Relaxed crystal structures

ScZrVF9 (P2/m), relaxed in r2SCAN+U:
{"group": "P2/m", "cell": {"a": 7.814, "b": 4.078, "c": 7.979, "beta": 119.85}, "sites": [["Zr", "1d", 0.5, 0, 0], ["V", "1c", 0, 0, 0.5], ["Sc", "1g", 0.5, 0, 0.5], ["F", "1e", 0.5, 0.5, 0], ["F", "1f", 0, 0.5, 0.5], ["F", "1h", 0.5, 0.5, 0.5], ["F", "2m", 0.2239, 0, 0.4379], ["F", "2m", 0.4217, 0, 0.2085], ["F", "2m", 0.2194, 0, 0.7932]]}

ZrVF6 (P4/mmm), relaxed in r2SCAN+U:
{"group": "P4/mmm", "cell": {"a": 5.767, "c": 4.115}, "sites": [["Zr", "1a", 0, 0, 0], ["V", "1c", 0.5, 0.5, 0], ["F", "1b", 0, 0, 0.5], ["F", "1d", 0.5, 0.5, 0.5], ["F", "4j", 0.244, 0.244, 0]]}

Ti2VF9 (P2/m), relaxed in r2SCAN+U:
{"group": "P2/m", "cell": {"a": 7.559, "b": 3.935, "c": 7.584, "beta": 119.4}, "sites": [["Ti", "1a", 0, 0, 0], ["Ti", "1g", 0.5, 0, 0.5], ["V", "1c", 0, 0, 0.5], ["F", "1b", 0, 0.5, 0], ["F", "1f", 0, 0.5, 0.5], ["F", "1h", 0.5, 0.5, 0.5], ["F", "2m", 0.0746, 0, 0.7922], ["F", "2m", 0.2808, 0, 0.5717], ["F", "2m", 0.2956, 0, 0.2204]]}
